Relaxed structures: I4/mmm SrO2(001) on Fm-3m PbTe(100)

8 cells of SrO2(001) on 5 of PbTe(100), with [1-10] along [01-3]; the film is strained by +3.0% and +3.0% in the plane and −1.3% along its normal. The learned potential PET-MAD placed the film on the substrate, for up to three pairs of terminations. DFT then relaxed up to 6 Å on each side of the interface, with the rest of the substrate held and the rest of the film rigid, and the same atoms of each slab alone.

The interface (96 O, 35 Pb, 48 Sr and 35 Te atoms), relaxed in r2SCAN+rVV10:
214
Lattice="4.6017 9.2034 0 -9.2034 4.6017 0 0 0 53.76" pbc="T T F"
Te -2.306 2.303 6.801
Te -6.907 6.905 6.801
Te -2.306 6.905 6.801
Te 2.296 6.905 6.801
Te -2.306 11.506 6.801
Pb -0.006 0.011 6.951
Pb -4.607 4.613 6.951
Pb -0.006 4.613 6.951
Pb -4.607 9.214 6.951
Pb -0.006 9.214 6.951
Pb -2.298 2.302 9.923
Pb -6.9 6.903 9.923
Pb -2.298 6.903 9.923
Pb 2.304 6.903 9.923
Pb -2.298 11.505 9.923
Te -4.602 4.597 10.023
Te 0 4.597 10.023
Te -4.602 9.199 10.023
Te 0 9.199 10.023
Te -4.602 13.801 10.023
Pb 0 0 13.316
Te -2.301 2.301 13.316
Pb -4.602 4.602 13.316
Pb 0 4.602 13.316
Te -6.902 6.902 13.316
Te -2.301 6.902 13.316
Te 2.301 6.902 13.316
Pb -4.602 9.203 13.316
Pb 0 9.203 13.316
Te -2.301 11.504 13.316
Te 0 0 16.57
Pb -2.301 2.301 16.57
Te -4.602 4.602 16.57
Te 0 4.602 16.57
Pb -6.902 6.902 16.57
Pb -2.301 6.902 16.57
Pb 2.301 6.902 16.57
Te -4.602 9.203 16.57
Te 0 9.203 16.57
Pb -2.301 11.504 16.57
Pb 0 0 19.824
Te -2.301 2.301 19.824
Pb -4.602 4.602 19.824
Pb 0 4.602 19.824
Te -6.902 6.902 19.824
Te -2.301 6.902 19.824
Te 2.301 6.902 19.824
Pb -4.602 9.203 19.824
Pb 0 9.203 19.824
Te -2.301 11.504 19.824
Pb -2.292 2.287 23.108
Te -4.592 4.586 23.115
Te 0.01 4.591 23.123
Te -4.589 9.191 23.121
Te 0.013 9.189 23.12
Te -4.587 13.795 23.118
Pb -6.911 6.885 23.169
Pb -2.283 6.873 23.173
Pb 2.312 6.915 23.172
Pb -2.269 11.493 23.17
Pb -4.624 4.518 26.241
Pb -0.053 4.623 26.247
Pb -4.575 9.19 26.157
Pb 0.03 0.059 26.255
Te -2.285 2.288 26.283
Te -6.902 6.899 26.297
Te -2.301 6.869 26.303
Te 2.336 6.901 26.301
Pb 0.093 9.172 26.263
Te -2.27 11.47 26.307
O 0.942 8.953 29.049
O -0.273 1.195 29.06
O -4.799 3.286 29.07
O -1.405 4.727 29.074
O -3.703 11.557 29.15
O 2.127 5.568 29.171
O -5.879 6.752 29.193
O -2.539 8.151 29.158
Sr -2.454 2.368 29.787
Sr 1.101 3.306 29.884
Sr -6.995 4.486 29.868
Sr -3.574 5.863 29.883
Sr -0.125 6.801 29.892
Sr 3.261 8.044 29.866
Sr -1.322 10.289 29.865
Sr -4.761 9.246 29.973
O 0.014 0.977 30.518
O -4.656 3.639 30.523
O -1.101 4.454 30.52
O 1.004 9.374 30.493
O 2.173 5.819 30.648
O -2.361 8.033 30.643
O -3.544 11.432 30.635
O -5.791 7.02 30.669
O -2.453 2.323 32.357
O 0.933 3.48 32.37
O -7.069 4.672 32.37
O -3.561 5.757 32.366
O -0.198 6.981 32.374
O 3.239 8.138 32.374
O -4.764 9.297 32.387
O -1.278 10.469 32.373
Sr -0.141 1.123 33.085
Sr -4.705 3.422 33.093
Sr -1.28 4.569 33.094
Sr 2.169 5.71 33.119
Sr -5.869 6.848 33.127
Sr -2.429 8.031 33.122
Sr 1.015 9.18 33.088
Sr -3.573 11.493 33.116
O -2.385 2.197 33.842
O 1.067 3.348 33.842
O -6.986 4.498 33.842
O -3.535 5.649 33.842
O -0.084 6.799 33.842
O 3.368 7.949 33.842
O -4.685 9.1 33.842
O -1.234 10.25 33.842
O -0.084 1.047 35.623
O -4.686 3.348 35.623
O -1.234 4.499 35.623
O 2.217 5.649 35.623
O -5.836 6.8 35.623
O -2.385 7.95 35.623
O 1.067 9.1 35.623
O -3.535 11.401 35.623
Sr -2.384 2.198 36.37
Sr 1.067 3.348 36.37
Sr -6.986 4.499 36.37
Sr -3.534 5.649 36.37
Sr -0.083 6.8 36.37
Sr 3.368 7.95 36.37
Sr -4.685 9.1 36.37
Sr -1.234 10.251 36.37
O -0.084 1.047 37.118
O -4.685 3.348 37.118
O -1.234 4.498 37.118
O 2.217 5.649 37.118
O -5.836 6.799 37.118
O -2.384 7.949 37.118
O 1.067 9.1 37.118
O -3.535 11.401 37.118
O -2.385 2.198 38.899
O 1.067 3.348 38.899
O -6.986 4.499 38.899
O -3.535 5.649 38.899
O -0.084 6.8 38.899
O 3.367 7.95 38.899
O -4.686 9.1 38.899
O -1.234 10.251 38.899
Sr -0.083 1.047 39.646
Sr -4.685 3.348 39.646
Sr -1.234 4.499 39.646
Sr 2.218 5.649 39.646
Sr -5.835 6.8 39.646
Sr -2.384 7.95 39.646
Sr 1.067 9.1 39.646
Sr -3.534 11.401 39.646
O -2.385 2.197 40.395
O 1.067 3.348 40.395
O -6.986 4.498 40.395
O -3.535 5.649 40.395
O -0.084 6.799 40.395
O 3.368 7.949 40.395
O -4.685 9.1 40.395
O -1.234 10.25 40.395
O -0.084 1.047 42.175
O -4.686 3.348 42.175
O -1.234 4.499 42.175
O 2.217 5.649 42.175
O -5.836 6.8 42.175
O -2.385 7.95 42.175
O 1.067 9.1 42.175
O -3.535 11.401 42.175
Sr -2.402 2.195 42.916
Sr 1.049 3.346 42.916
Sr -7.004 4.496 42.916
Sr -3.553 5.647 42.916
Sr -0.101 6.797 42.916
Sr 3.35 7.947 42.916
Sr -4.703 9.098 42.916
Sr -1.252 10.248 42.916
O -0.109 1.046 43.662
O -4.71 3.347 43.662
O -1.259 4.497 43.662
O 2.192 5.648 43.662
O -5.861 6.798 43.662
O -2.409 7.948 43.662
O 1.042 9.099 43.662
O -3.56 11.4 43.662
O -2.394 2.195 45.451
O 1.057 3.345 45.451
O -6.996 4.495 45.451
O -3.544 5.646 45.451
O -0.093 6.796 45.451
O 3.358 7.947 45.451
O -4.695 9.097 45.451
O -1.244 10.248 45.451
Sr -0.1 1.035 46.161
Sr -4.702 3.336 46.161
Sr -1.251 4.487 46.161
Sr 2.201 5.637 46.161
Sr -5.852 6.787 46.161
Sr -2.401 7.938 46.161
Sr 1.05 9.088 46.161
Sr -3.551 11.389 46.161
O -2.406 2.182 46.957
O 1.046 3.333 46.957
O -7.007 4.483 46.957
O -3.556 5.633 46.957
O -0.105 6.784 46.957
O 3.346 7.934 46.957
O -4.706 9.085 46.957
O -1.255 10.235 46.957

The strained slab of I4/mmm SrO2(001) alone (96 O and 48 Sr atoms), relaxed in r2SCAN+rVV10:
144
Lattice="4.6017 9.2034 0 -9.2034 4.6017 0 0 0 32" pbc="T T F"
O -0.282 1.238 7.091
O -4.789 3.257 7.105
O -1.432 4.69 7.091
O 2.113 5.558 7.105
O -5.94 6.708 7.105
O -2.582 8.141 7.091
O 0.962 9.009 7.105
O -3.732 11.592 7.091
Sr -2.464 2.368 7.87
Sr 1.048 3.326 7.87
Sr -7.005 4.477 7.871
Sr -3.614 5.819 7.87
Sr -0.102 6.778 7.871
Sr 3.288 8.121 7.87
Sr -4.765 9.271 7.87
Sr -1.252 10.229 7.871
O -0.007 1.038 8.552
O -4.69 3.595 8.563
O -1.157 4.49 8.552
O 2.213 5.896 8.563
O -5.84 7.046 8.563
O -2.308 7.941 8.552
O 1.062 9.347 8.563
O -3.458 11.392 8.552
O -2.465 2.349 10.353
O 0.959 3.531 10.356
O -7.094 4.682 10.356
O -3.615 5.801 10.353
O -0.192 6.983 10.356
O 3.287 8.101 10.353
O -4.766 9.252 10.353
O -1.342 10.434 10.356
Sr -0.135 1.14 11.084
Sr -4.723 3.415 11.088
Sr -1.286 4.591 11.084
Sr 2.179 5.716 11.088
Sr -5.874 6.866 11.088
Sr -2.436 8.043 11.084
Sr 1.029 9.167 11.088
Sr -3.587 11.494 11.084
O -2.379 2.209 11.825
O 1.073 3.359 11.825
O -6.98 4.509 11.825
O -3.529 5.66 11.825
O -0.078 6.81 11.825
O 3.373 7.961 11.825
O -4.68 9.111 11.825
O -1.228 10.261 11.825
O -0.078 1.059 13.605
O -4.68 3.359 13.605
O -1.228 4.51 13.605
O 2.223 5.66 13.605
O -5.83 6.811 13.605
O -2.379 7.961 13.605
O 1.072 9.111 13.605
O -3.529 11.412 13.605
Sr -2.378 2.209 14.352
Sr 1.073 3.36 14.352
Sr -6.98 4.51 14.352
Sr -3.529 5.66 14.352
Sr -0.077 6.811 14.352
Sr 3.374 7.961 14.352
Sr -4.679 9.112 14.352
Sr -1.228 10.262 14.352
O -0.078 1.058 15.101
O -4.68 3.359 15.101
O -1.228 4.509 15.101
O 2.223 5.66 15.101
O -5.83 6.81 15.101
O -2.379 7.961 15.101
O 1.073 9.111 15.101
O -3.529 11.412 15.101
O -2.379 2.209 16.881
O 1.072 3.359 16.881
O -6.981 4.51 16.881
O -3.529 5.66 16.881
O -0.078 6.811 16.881
O 3.373 7.961 16.881
O -4.68 9.111 16.881
O -1.228 10.262 16.881
Sr -0.077 1.059 17.628
Sr -4.679 3.359 17.628
Sr -1.228 4.51 17.628
Sr 2.223 5.66 17.628
Sr -5.83 6.811 17.628
Sr -2.378 7.961 17.628
Sr 1.073 9.112 17.628
Sr -3.529 11.412 17.628
O -2.379 2.209 18.377
O 1.073 3.359 18.377
O -6.98 4.509 18.377
O -3.529 5.66 18.377
O -0.078 6.81 18.377
O 3.373 7.961 18.377
O -4.68 9.111 18.377
O -1.228 10.261 18.377
O -0.078 1.059 20.157
O -4.68 3.359 20.157
O -1.228 4.51 20.157
O 2.223 5.66 20.157
O -5.83 6.811 20.157
O -2.379 7.961 20.157
O 1.072 9.111 20.157
O -3.529 11.412 20.157
Sr -2.396 2.207 20.898
Sr 1.055 3.357 20.898
Sr -6.998 4.507 20.898
Sr -3.547 5.658 20.898
Sr -0.096 6.808 20.898
Sr 3.356 7.959 20.898
Sr -4.697 9.109 20.898
Sr -1.246 10.259 20.898
O -0.103 1.057 21.645
O -4.704 3.358 21.645
O -1.253 4.508 21.645
O 2.198 5.659 21.645
O -5.855 6.809 21.645
O -2.404 7.96 21.645
O 1.048 9.11 21.645
O -3.554 11.411 21.645
O -2.388 2.206 23.433
O 1.063 3.356 23.433
O -6.99 4.507 23.433
O -3.539 5.657 23.433
O -0.087 6.808 23.433
O 3.364 7.958 23.433
O -4.689 9.108 23.433
O -1.238 10.259 23.433
Sr -0.094 1.046 24.143
Sr -4.696 3.347 24.143
Sr -1.245 4.498 24.143
Sr 2.206 5.648 24.143
Sr -5.847 6.799 24.143
Sr -2.395 7.949 24.143
Sr 1.056 9.1 24.143
Sr -3.546 11.4 24.143
O -2.4 2.194 24.939
O 1.051 3.344 24.939
O -7.001 4.494 24.939
O -3.55 5.645 24.939
O -0.099 6.795 24.939
O 3.352 7.946 24.939
O -4.701 9.096 24.939
O -1.249 10.246 24.939
